Relaxed structures from a DFT study of C at the coincidence interface of Ir(111) with Ta-terminated WC-type TaN(0001)

They can include metastable forms and reference structures, such as a clean host or a free molecule. Learned potentials proposed many of the starting structures, and made any amorphous part.

A periodic cell (CIr96N39Ta52), relaxed in r2SCAN with the first 42 atoms held:
188
Lattice="10.8748 0 0 -5.4374 9.4178 0 -5.4374 3.1393 24.319" pbc="T T T"
N 0.795 2.905 20.418
N 3.692 3.577 20.423
N -1.303 5.081 20.423
N 1.629 5.771 20.401
N -6.347 6.482 20.418
N -0.437 7.926 20.418
N 2.497 8.655 20.423
N -4.267 4.31 20.462
N -3.405 7.219 20.454
N -5.475 9.406 20.454
N -2.546 10.105 20.454
N 0.405 10.814 20.462
N -7.564 11.607 20.462
Ta 5.283 3.018 21.908
Ta -2.583 3.983 21.908
Ta 0.355 4.648 21.879
Ta 3.238 5.229 21.879
Ta -4.751 5.972 21.906
Ta -1.693 6.804 21.905
Ta 1.294 7.435 21.879
Ta -6.691 8.131 21.905
Ta -3.809 8.91 21.89
Ta -0.793 9.563 21.906
Ta -8.689 10.312 21.908
Ta -5.882 11.196 21.906
Ta -3.043 11.796 21.905
Ir 1.629 5.771 24.042
Ir 0.355 3.316 24.122
Ir 3.125 3.526 24.098
Ir -1.063 5.597 24.098
Ir -6.483 5.896 24.122
Ir -5.123 8.137 24.125
Ir 0.139 8.101 24.122
Ir -8.05 8.189 24.098
Ir -2.482 8.158 24.125
Ir -3.821 10.435 24.125
Ir -3.694 5.772 24.177
Ir -6.584 10.38 24.177
Ir -1.148 10.579 24.177
Ir -2.432 3.304 24.312
Ir -5.079 3.487 24.312
Ir -9.352 10.521 24.312
Ir 3.031 1.802 2.127
Ir 5.736 1.819 2.089
Ir 0.291 1.896 2.133
Ir 8.435 1.875 2.091
Ir -1.115 4.213 2.096
Ir 1.655 4.195 2.085
Ir 4.352 4.162 2.094
Ir 7.041 4.184 2.093
Ir -2.5 6.536 2.127
Ir 0.26 6.532 2.085
Ir 5.656 6.537 2.13
Ir 2.983 6.57 2.081
Ir -1.049 8.865 2.132
Ir 1.662 8.921 2.093
Ir 4.369 8.958 2.124
Ir -3.804 8.905 2.198
Ir 4.369 1.04 4.323
Ir 7.085 1.046 4.303
Ir -1.079 1.071 4.321
Ir -2.446 3.419 4.303
Ir 0.28 3.431 4.314
Ir 2.99 3.409 4.318
Ir 5.702 3.399 4.305
Ir -3.82 5.755 4.322
Ir -1.079 5.768 4.315
Ir 1.635 5.762 4.3
Ir 4.332 5.755 4.31
Ir -5.175 8.111 4.346
Ir 0.295 8.104 4.313
Ir 2.995 8.109 4.308
Ir 1.636 1.067 4.351
Ir -2.432 8.111 4.351
Ir -1.084 2.607 6.515
Ir 1.622 2.638 6.548
Ir 4.336 2.64 6.52
Ir 7.072 2.618 6.496
Ir -2.417 4.982 6.511
Ir 0.293 4.979 6.548
Ir 5.714 4.979 6.514
Ir -3.791 7.325 6.534
Ir -1.063 7.334 6.546
Ir 4.347 7.311 6.536
Ir -5.167 9.677 6.535
Ir -2.443 9.696 6.54
Ir 0.272 9.688 6.521
Ir 2.985 9.655 6.515
Ir 2.994 4.984 6.551
Ir 1.632 7.319 6.558
Ir 2.976 1.847 8.734
Ir 8.423 1.779 8.689
Ir 5.679 1.868 8.689
Ir -1.056 4.161 8.686
Ir 4.374 4.229 8.748
Ir 7.118 4.209 8.677
Ir 5.754 6.547 8.749
Ir -2.414 6.558 8.743
Ir -3.801 8.892 8.727
Ir 1.597 8.884 8.735
Ir 4.359 8.867 8.728
Ir 0.266 1.796 8.763
Ir 1.66 4.189 8.785
Ir 0.268 6.531 8.79
Ir 2.993 6.554 8.784
Ir -1.103 8.934 8.763
Ir -2.463 3.277 10.82
Ir 5.799 3.466 10.875
Ir 1.53 10.461 10.867
Ir 0.539 3.274 11.049
Ir -3.71 5.73 10.976
Ir -2.43 8.132 11.035
Ir -6.61 10.35 11.031
Ir -3.805 10.391 11.021
Ir -1.111 10.591 11.004
Ir -1.015 5.615 11.062
Ir 4.387 5.878 11.062
Ir -5.103 8.088 11.05
Ir 0.182 8.069 11.08
Ir 2.844 8.142 11.08
Ir 3.175 3.556 11.15
Ir 1.681 5.775 11.206
C -1.029 3.751 12.076
Ta 2.381 2.376 13.296
Ta 5.258 3.022 13.293
Ta -2.741 4.001 13.326
Ta 3.269 5.234 13.343
Ta -4.749 6.015 13.288
Ta -1.693 6.853 13.287
Ta 1.315 7.458 13.332
Ta -6.68 8.145 13.291
Ta -3.791 8.917 13.284
Ta -0.798 9.581 13.291
Ta 2.173 10.324 13.289
Ta -5.869 11.124 13.308
Ta 0.399 4.712 13.367
N -2.128 2.187 14.74
N -3.402 7.235 14.736
N -5.479 9.427 14.732
N -2.549 10.115 14.742
N 0.387 10.82 14.747
N 0.791 2.915 14.785
N 3.687 3.582 14.788
N -4.299 4.327 14.779
N -1.326 5.088 14.761
N 1.638 5.79 14.815
N 4.529 6.496 14.796
N -0.441 7.936 14.783
N 2.496 8.673 14.782
Ta 2.461 2.389 16.171
Ta 5.38 3.108 16.172
Ta -2.572 3.854 16.169
Ta 0.363 4.578 16.187
Ta 3.298 5.29 16.19
Ta -4.664 6.02 16.171
Ta -1.728 6.743 16.163
Ta 1.216 7.473 16.186
Ta -6.734 8.2 16.17
Ta -3.81 8.919 16.158
Ta -0.875 9.632 16.167
Ta 2.053 10.371 16.164
Ta -5.902 11.107 16.17
N 0.788 2.878 17.601
N 3.719 3.587 17.605
N -4.24 4.323 17.605
N -1.318 5.054 17.598
N 1.626 5.777 17.605
N -6.32 6.504 17.604
N -3.4 7.225 17.597
N -0.467 7.947 17.6
N 2.475 8.686 17.601
N -5.48 9.407 17.599
N -2.552 10.115 17.599
N 0.379 10.841 17.604
N -7.575 11.582 17.6
Ta 5.389 3.104 19.042
Ta -2.567 3.85 19.04
Ta 0.367 4.573 19.025
Ta 3.297 5.284 19.026
Ta -4.659 6.011 19.037
Ta -1.727 6.742 19.031
Ta 1.217 7.465 19.025
Ta -6.732 8.195 19.033
Ta -3.81 8.913 19.034
Ta -0.873 9.628 19.035
Ta -8.818 10.367 19.04
Ta -5.9 11.099 19.035
Ta -2.972 11.803 19.034

A periodic cell (CIr96N39Ta52), relaxed in r2SCAN with the first 42 atoms held:
188
Lattice="10.8748 0 0 -5.4374 9.4178 0 -5.4374 3.1393 24.319" pbc="T T T"
N 0.795 2.905 20.418
N 3.692 3.577 20.423
N -1.303 5.081 20.423
N 1.629 5.771 20.401
N -6.347 6.482 20.418
N -0.437 7.926 20.418
N 2.497 8.655 20.423
N -4.267 4.31 20.462
N -3.405 7.219 20.454
N -5.475 9.406 20.454
N -2.546 10.105 20.454
N 0.405 10.814 20.462
N -7.564 11.607 20.462
Ta 5.283 3.018 21.908
Ta -2.583 3.983 21.908
Ta 0.355 4.648 21.879
Ta 3.238 5.229 21.879
Ta -4.751 5.972 21.906
Ta -1.693 6.804 21.905
Ta 1.294 7.435 21.879
Ta -6.691 8.131 21.905
Ta -3.809 8.91 21.89
Ta -0.793 9.563 21.906
Ta -8.689 10.312 21.908
Ta -5.882 11.196 21.906
Ta -3.043 11.796 21.905
Ir 1.629 5.771 24.042
Ir 0.355 3.316 24.122
Ir 3.125 3.526 24.098
Ir -1.063 5.597 24.098
Ir -6.483 5.896 24.122
Ir -5.123 8.137 24.125
Ir 0.139 8.101 24.122
Ir -8.05 8.189 24.098
Ir -2.482 8.158 24.125
Ir -3.821 10.435 24.125
Ir -3.694 5.772 24.177
Ir -6.584 10.38 24.177
Ir -1.148 10.579 24.177
Ir -2.432 3.304 24.312
Ir -5.079 3.487 24.312
Ir -9.352 10.521 24.312
Ir 3.033 1.837 2.127
Ir 0.292 1.929 2.128
Ir 5.737 1.862 2.093
Ir 8.436 1.915 2.089
Ir 1.656 4.23 2.086
Ir 4.35 4.205 2.095
Ir 7.038 4.225 2.091
Ir -1.114 4.251 2.093
Ir -2.498 6.577 2.127
Ir 0.265 6.574 2.085
Ir 2.982 6.608 2.077
Ir 5.652 6.577 2.129
Ir -1.045 8.907 2.135
Ir 1.663 8.964 2.094
Ir 4.367 8.996 2.123
Ir -3.804 8.942 2.197
Ir -1.078 1.135 4.316
Ir 1.638 1.125 4.348
Ir 4.372 1.101 4.329
Ir 7.086 1.112 4.309
Ir -2.444 3.484 4.301
Ir 0.282 3.491 4.309
Ir 2.992 3.467 4.318
Ir 5.702 3.462 4.303
Ir -3.821 5.821 4.318
Ir -1.077 5.83 4.309
Ir 1.639 5.826 4.296
Ir 4.33 5.817 4.302
Ir -5.175 8.176 4.346
Ir 0.3 8.166 4.317
Ir 2.999 8.179 4.312
Ir -2.431 8.172 4.351
Ir -1.079 2.697 6.507
Ir 1.629 2.716 6.544
Ir 4.338 2.724 6.522
Ir 7.068 2.711 6.494
Ir -2.419 5.07 6.502
Ir 0.304 5.068 6.535
Ir 3 5.074 6.539
Ir 5.697 5.071 6.499
Ir -3.798 7.408 6.537
Ir -1.055 7.42 6.539
Ir 4.35 7.402 6.549
Ir -5.167 9.753 6.537
Ir -2.44 9.774 6.538
Ir 0.28 9.775 6.53
Ir 2.993 9.75 6.527
Ir 1.647 7.416 6.555
Ir 0.274 1.907 8.732
Ir 2.981 1.94 8.741
Ir 8.403 1.92 8.667
Ir 5.681 1.984 8.706
Ir -3.775 4.338 8.657
Ir -1.045 4.287 8.667
Ir 4.372 4.33 8.748
Ir -2.405 6.665 8.725
Ir -3.791 8.992 8.738
Ir 1.666 4.294 8.764
Ir 0.288 6.65 8.772
Ir -5.127 6.668 8.779
Ir 3 6.66 8.785
Ir -1.094 9.034 8.75
Ir 1.602 9.009 8.766
Ir 4.348 9.006 8.774
Ir -2.449 3.512 10.777
Ir 5.802 3.619 10.902
Ir 1.555 10.627 10.916
Ir 0.466 3.462 10.987
Ir -1.002 5.8 10.982
Ir -3.675 5.856 10.988
Ir 0.239 8.214 11.028
Ir -3.802 10.525 11.033
Ir -6.597 10.553 10.974
Ir -1.098 10.673 11.019
Ir 3.135 3.611 11.111
Ir 4.372 5.982 11.117
Ir -5.152 8.235 11.072
Ir -2.412 8.243 11.055
Ir 2.882 8.269 11.123
Ir 1.67 5.852 11.19
C -1.105 3.008 12.157
Ta 2.443 2.322 13.289
Ta 5.285 2.97 13.29
Ta -2.721 3.921 13.297
Ta 0.322 4.628 13.296
Ta 3.232 5.192 13.335
Ta -4.753 5.925 13.296
Ta -1.738 6.742 13.285
Ta 1.282 7.421 13.325
Ta 4.192 8.04 13.324
Ta -3.758 8.826 13.301
Ta -0.799 9.53 13.284
Ta 2.194 10.236 13.304
Ta -5.71 10.923 13.372
N -1.335 5.014 14.75
N -2.531 10.052 14.741
N 0.396 10.76 14.746
N -2.134 2.091 14.77
N 0.793 2.836 14.767
N 3.696 3.532 14.783
N -4.292 4.265 14.777
N 1.602 5.721 14.782
N 4.522 6.423 14.805
N -3.414 7.164 14.759
N -0.452 7.881 14.771
N 2.493 8.595 14.791
N -5.477 9.304 14.809
Ta 2.464 2.342 16.168
Ta 5.382 3.06 16.171
Ta -2.571 3.793 16.163
Ta 0.358 4.522 16.166
Ta 3.286 5.235 16.184
Ta -4.666 5.963 16.178
Ta -1.731 6.691 16.163
Ta 1.206 7.417 16.178
Ta -6.737 8.136 16.19
Ta -3.807 8.862 16.175
Ta -0.873 9.584 16.164
Ta 2.055 10.318 16.17
Ta -5.905 11.046 16.186
N 0.789 2.846 17.598
N 3.718 3.552 17.602
N -4.238 4.285 17.607
N -1.316 5.016 17.593
N 1.618 5.738 17.597
N -6.323 6.461 17.61
N -3.399 7.186 17.604
N -0.47 7.912 17.597
N 2.47 8.646 17.607
N -5.479 9.367 17.615
N -2.55 10.083 17.6
N 0.379 10.806 17.605
N -7.576 11.546 17.604
Ta 5.389 3.086 19.042
Ta -2.566 3.831 19.039
Ta 0.366 4.555 19.019
Ta 3.294 5.265 19.025
Ta -4.659 5.991 19.039
Ta -1.727 6.723 19.03
Ta 1.214 7.446 19.023
Ta -6.734 8.175 19.039
Ta -3.81 8.895 19.04
Ta -0.873 9.611 19.034
Ta 2.055 10.347 19.041
Ta -5.899 11.081 19.04
Ta -2.972 11.786 19.033

A periodic cell (CIr95N39Ta52), relaxed in r2SCAN with the first 42 atoms held:
187
Lattice="10.8748 0 0 -5.4374 9.4178 0 -5.4374 3.1393 24.319" pbc="T T T"
N 0.795 2.905 20.418
N 3.692 3.577 20.423
N -1.303 5.081 20.423
N 1.629 5.771 20.401
N -6.347 6.482 20.418
N -0.437 7.926 20.418
N 2.497 8.655 20.423
N -4.267 4.31 20.462
N -3.405 7.219 20.454
N -5.475 9.406 20.454
N -2.546 10.105 20.454
N 0.405 10.814 20.462
N -7.564 11.607 20.462
Ta 5.283 3.018 21.908
Ta -2.583 3.983 21.908
Ta 0.355 4.648 21.879
Ta 3.238 5.229 21.879
Ta -4.751 5.972 21.906
Ta -1.693 6.804 21.905
Ta 1.294 7.435 21.879
Ta -6.691 8.131 21.905
Ta -3.809 8.91 21.89
Ta -0.793 9.563 21.906
Ta -8.689 10.312 21.908
Ta -5.882 11.196 21.906
Ta -3.043 11.796 21.905
Ir 1.629 5.771 24.042
Ir 0.355 3.316 24.122
Ir 3.125 3.526 24.098
Ir -1.063 5.597 24.098
Ir -6.483 5.896 24.122
Ir -5.123 8.137 24.125
Ir 0.139 8.101 24.122
Ir -8.05 8.189 24.098
Ir -2.482 8.158 24.125
Ir -3.821 10.435 24.125
Ir -3.694 5.772 24.177
Ir -6.584 10.38 24.177
Ir -1.148 10.579 24.177
Ir -2.432 3.304 24.312
Ir -5.079 3.487 24.312
Ir -9.352 10.521 24.312
Ir 3.002 1.794 2.134
Ir 5.708 1.812 2.099
Ir 0.258 1.889 2.14
Ir 8.405 1.866 2.1
Ir -1.144 4.205 2.107
Ir 1.625 4.189 2.089
Ir 4.324 4.155 2.1
Ir 7.013 4.179 2.099
Ir -2.525 6.527 2.134
Ir 0.233 6.522 2.091
Ir 5.633 6.532 2.136
Ir 2.956 6.563 2.091
Ir -1.074 8.854 2.138
Ir 1.633 8.912 2.106
Ir 4.342 8.954 2.131
Ir -3.83 8.897 2.203
Ir 4.324 1.023 4.329
Ir 7.04 1.036 4.316
Ir -1.128 1.058 4.335
Ir -2.494 3.409 4.324
Ir 0.225 3.419 4.324
Ir 2.941 3.394 4.328
Ir 5.653 3.385 4.313
Ir -3.872 5.743 4.334
Ir 4.287 5.742 4.315
Ir -1.118 5.765 4.342
Ir 1.591 5.754 4.311
Ir 0.253 8.094 4.322
Ir 2.953 8.102 4.329
Ir 1.592 1.049 4.356
Ir -5.217 8.099 4.359
Ir -2.477 8.099 4.363
Ir -1.15 2.594 6.54
Ir 4.267 2.612 6.529
Ir 7.015 2.606 6.51
Ir -2.474 4.971 6.524
Ir 5.663 4.963 6.528
Ir 2.928 9.636 6.543
Ir 0.219 9.674 6.54
Ir 1.56 2.615 6.551
Ir 0.218 4.954 6.564
Ir 2.918 4.966 6.55
Ir -3.849 7.313 6.558
Ir -1.119 7.324 6.565
Ir 1.572 7.303 6.58
Ir 4.29 7.292 6.56
Ir -5.227 9.657 6.553
Ir -2.501 9.671 6.556
Ir 8.35 1.756 8.71
Ir 5.612 1.866 8.687
Ir 4.262 4.203 8.701
Ir 7.058 4.18 8.702
Ir 0.192 1.788 8.754
Ir 2.893 1.827 8.753
Ir -1.133 4.119 8.774
Ir 1.578 4.149 8.786
Ir -2.478 6.543 8.758
Ir 0.204 6.495 8.798
Ir 2.921 6.521 8.81
Ir 5.682 6.516 8.786
Ir 4.292 8.85 8.765
Ir -3.856 8.881 8.772
Ir -1.157 8.918 8.787
Ir 1.523 8.885 8.784
Ir 5.699 3.488 10.791
Ir -2.559 3.243 10.917
Ir 0.226 3.299 11.029
Ir -3.751 5.715 11.007
Ir 4.25 5.71 11.008
Ir -2.505 8.251 11.046
Ir -6.745 10.334 11.034
Ir 1.147 10.386 11.034
Ir -1.123 5.534 11.105
Ir 0.071 7.91 11.124
Ir -5.221 8.034 11.073
Ir 2.75 8.092 11.103
Ir -4.039 10.413 11.082
Ir 3.95 1.623 11.182
Ir 1.528 5.733 11.153
C 3.973 3.639 11.895
Ta 2.498 2.468 13.213
Ta -0.674 9.581 13.207
Ta -0.403 1.775 13.273
Ta 5.487 3.064 13.35
Ta -2.509 4.006 13.293
Ta 0.377 4.649 13.309
Ta 3.293 5.217 13.336
Ta -4.685 6.045 13.305
Ta -1.652 6.841 13.279
Ta 1.339 7.446 13.336
Ta -6.664 8.167 13.294
Ta -3.757 8.931 13.287
Ta 2.243 10.333 13.285
N -2.076 2.204 14.739
N -3.367 7.247 14.741
N -5.44 9.427 14.727
N -2.515 10.149 14.691
N 0.452 10.815 14.744
N 0.828 2.91 14.756
N 3.763 3.589 14.77
N -4.197 4.349 14.767
N -1.259 5.106 14.78
N 1.661 5.784 14.795
N 4.557 6.499 14.781
N -0.403 7.958 14.761
N 2.528 8.684 14.783
Ta 2.499 2.4 16.139
Ta -3.779 8.932 16.147
Ta -0.845 9.647 16.134
Ta 5.431 3.116 16.176
Ta -2.525 3.866 16.166
Ta 0.404 4.585 16.169
Ta 3.33 5.296 16.181
Ta -4.626 6.027 16.17
Ta -1.693 6.761 16.16
Ta 1.245 7.48 16.176
Ta -6.704 8.206 16.166
Ta 2.092 10.379 16.162
Ta -5.864 11.112 16.153
N 0.818 2.882 17.588
N 3.743 3.592 17.595
N -4.211 4.33 17.605
N -1.288 5.065 17.597
N 1.65 5.782 17.598
N -6.297 6.508 17.6
N -3.376 7.233 17.595
N -0.444 7.961 17.59
N 2.496 8.69 17.599
N -5.456 9.412 17.592
N -2.527 10.125 17.581
N 0.402 10.846 17.596
N -7.548 11.587 17.598
Ta 5.402 3.107 19.04
Ta -2.551 3.853 19.039
Ta 0.381 4.575 19.019
Ta 3.308 5.286 19.022
Ta -4.646 6.015 19.035
Ta -1.714 6.746 19.028
Ta 1.228 7.468 19.021
Ta -6.72 8.197 19.031
Ta -3.798 8.917 19.029
Ta -0.861 9.633 19.026
Ta -8.806 10.37 19.037
Ta -5.886 11.102 19.029
Ta -2.959 11.805 19.022

A slab (CIr96N39Ta52), relaxed in r2SCAN with the first 42 atoms held:
188
Lattice="10.8748 0 0 -5.4374 9.4178 0 0 0 34.94" pbc="T T F"
N 0.794 2.904 13.614
N 3.691 3.576 13.62
N -1.304 5.081 13.62
N 1.628 5.771 13.597
N 4.528 6.481 13.614
N -0.437 7.926 13.614
N 2.497 8.654 13.62
N 2.89 0.687 13.651
N 5.841 1.395 13.658
N 8.748 2.189 13.658
N 6.608 4.309 13.658
N -3.405 7.219 13.651
N 5.399 9.405 13.651
Ta 4.644 0.145 15.103
Ta 7.623 0.894 15.105
Ta -0.446 1.777 15.103
Ta 2.394 2.377 15.102
Ta 5.282 3.017 15.105
Ta 8.292 3.983 15.105
Ta 0.354 4.648 15.075
Ta 3.237 5.228 15.075
Ta 6.123 5.971 15.103
Ta -1.693 6.804 15.102
Ta 1.293 7.435 15.075
Ta 4.184 8.131 15.102
Ta -3.809 8.91 15.086
Ir 1.628 5.771 17.238
Ir 1.616 1.017 17.322
Ir 0.355 3.316 17.318
Ir 3.124 3.526 17.295
Ir -1.064 5.597 17.295
Ir 4.391 5.895 17.318
Ir 0.139 8.101 17.318
Ir 5.751 8.137 17.322
Ir -2.483 8.158 17.322
Ir 2.824 8.189 17.295
Ir 9.727 0.962 17.374
Ir 4.289 1.16 17.374
Ir 7.18 5.771 17.374
Ir 6.96 1.103 17.509
Ir 8.442 3.304 17.509
Ir 5.795 3.487 17.509
C 7.065 2.631 5.462
Ta 4.494 0.15 6.511
Ta 7.493 0.892 6.469
Ta -0.374 1.644 6.511
Ta 2.474 2.378 6.512
Ta 5.346 3.131 6.469
Ta 8.358 3.871 6.469
Ta 0.382 4.557 6.499
Ta 3.304 5.297 6.499
Ta 6.202 6.1 6.511
Ta -1.734 6.734 6.512
Ta 1.2 7.458 6.499
Ta 4.144 8.2 6.512
Ta -3.809 8.91 6.532
N 5.803 1.412 7.948
N 8.752 2.148 7.948
N 6.641 4.334 7.948
N 2.884 0.686 7.98
N 0.807 2.868 7.968
N 3.691 3.604 7.965
N -1.279 5.067 7.965
N 1.628 5.771 7.957
N 4.553 6.511 7.968
N -3.403 7.225 7.98
N -0.475 7.933 7.968
N 2.473 8.64 7.965
N 5.403 9.4 7.98
Ta 7.485 0.944 9.347
Ta 5.395 3.111 9.347
Ta 8.317 3.838 9.347
Ta 4.561 0.214 9.362
Ta -0.464 1.67 9.362
Ta 2.468 2.387 9.366
Ta 0.374 4.564 9.353
Ta 3.3 5.287 9.353
Ta 6.225 6.009 9.362
Ta -1.722 6.734 9.366
Ta 1.211 7.46 9.353
Ta 4.138 8.19 9.366
Ta -3.809 8.91 9.38
N 2.888 0.697 10.804
N 5.818 1.423 10.789
N 8.735 2.155 10.788
N 0.793 2.873 10.79
N 3.724 3.59 10.787
N 6.643 4.315 10.789
N -1.308 5.046 10.786
N 1.628 5.771 10.774
N 4.555 6.496 10.79
N -3.396 7.216 10.804
N -0.464 7.943 10.79
N 2.469 8.676 10.787
N 5.392 9.398 10.804
Ta 4.566 0.209 12.232
Ta 7.494 0.945 12.231
Ta -0.462 1.678 12.232
Ta 2.467 2.384 12.229
Ta 5.391 3.104 12.231
Ta 8.312 3.845 12.231
Ta 0.37 4.569 12.213
Ta 3.298 5.282 12.213
Ta 6.218 6.007 12.232
Ta -1.724 6.737 12.229
Ta 1.217 7.461 12.213
Ta 4.141 8.19 12.229
Ta -3.809 8.91 12.24
Ir 0.256 0.257 19.609
Ir 2.977 0.299 19.609
Ir 8.369 0.262 19.648
Ir 1.656 2.651 19.62
Ir 4.362 2.688 19.647
Ir -2.409 4.945 19.648
Ir 0.295 4.965 19.613
Ir 2.992 5.02 19.614
Ir -3.785 7.34 19.609
Ir -1.088 7.307 19.62
Ir 1.597 7.329 19.614
Ir 4.317 7.356 19.619
Ir 5.65 0.263 19.651
Ir -1.049 2.59 19.651
Ir 7.066 2.631 19.712
Ir 5.721 5.042 19.651
Ir 0.288 1.833 21.84
Ir 2.994 1.85 21.842
Ir -1.069 4.182 21.846
Ir 1.644 4.199 21.836
Ir 4.355 4.228 21.846
Ir -2.448 6.549 21.842
Ir 0.261 6.543 21.836
Ir 2.983 6.569 21.836
Ir 5.71 6.578 21.84
Ir -3.808 8.91 21.831
Ir -1.111 8.901 21.84
Ir 1.602 8.902 21.846
Ir 4.342 8.912 21.843
Ir 5.695 1.848 21.861
Ir 8.432 1.835 21.861
Ir 7.074 4.211 21.861
Ir 1.631 1.061 24.075
Ir 4.344 1.056 24.072
Ir 7.065 1.058 24.069
Ir 9.792 1.061 24.072
Ir 0.275 3.416 24.067
Ir 2.99 3.416 24.066
Ir 5.705 3.419 24.069
Ir 8.43 3.416 24.068
Ir -1.09 5.769 24.066
Ir 1.628 5.771 24.057
Ir 4.345 5.776 24.068
Ir 7.063 5.776 24.071
Ir -2.451 8.124 24.076
Ir 0.267 8.121 24.067
Ir 2.987 8.127 24.066
Ir 5.707 8.128 24.075
Ir 0.272 0.277 26.282
Ir 2.989 0.275 26.281
Ir 5.707 0.275 26.278
Ir 8.427 0.277 26.277
Ir -1.087 2.632 26.278
Ir 1.632 2.632 26.279
Ir 4.348 2.63 26.276
Ir 7.067 2.632 26.276
Ir -2.449 4.987 26.276
Ir 0.272 4.985 26.276
Ir 2.988 4.988 26.276
Ir 5.706 4.988 26.278
Ir -3.809 7.341 26.282
Ir -1.09 7.337 26.279
Ir 1.628 7.339 26.276
Ir 4.346 7.343 26.279
Ir 5.708 1.846 28.449
Ir 8.427 1.847 28.448
Ir -1.088 4.2 28.448
Ir 1.633 4.201 28.448
Ir 4.35 4.202 28.448
Ir 7.067 4.201 28.449
Ir 0.269 6.554 28.448
Ir 2.989 6.557 28.448
Ir 1.629 8.91 28.448
Ir 0.272 1.848 28.451
Ir 2.992 1.845 28.452
Ir -2.45 6.554 28.451
Ir 5.706 6.556 28.451
Ir -3.808 8.91 28.454
Ir -1.088 8.908 28.451
Ir 4.349 8.913 28.452
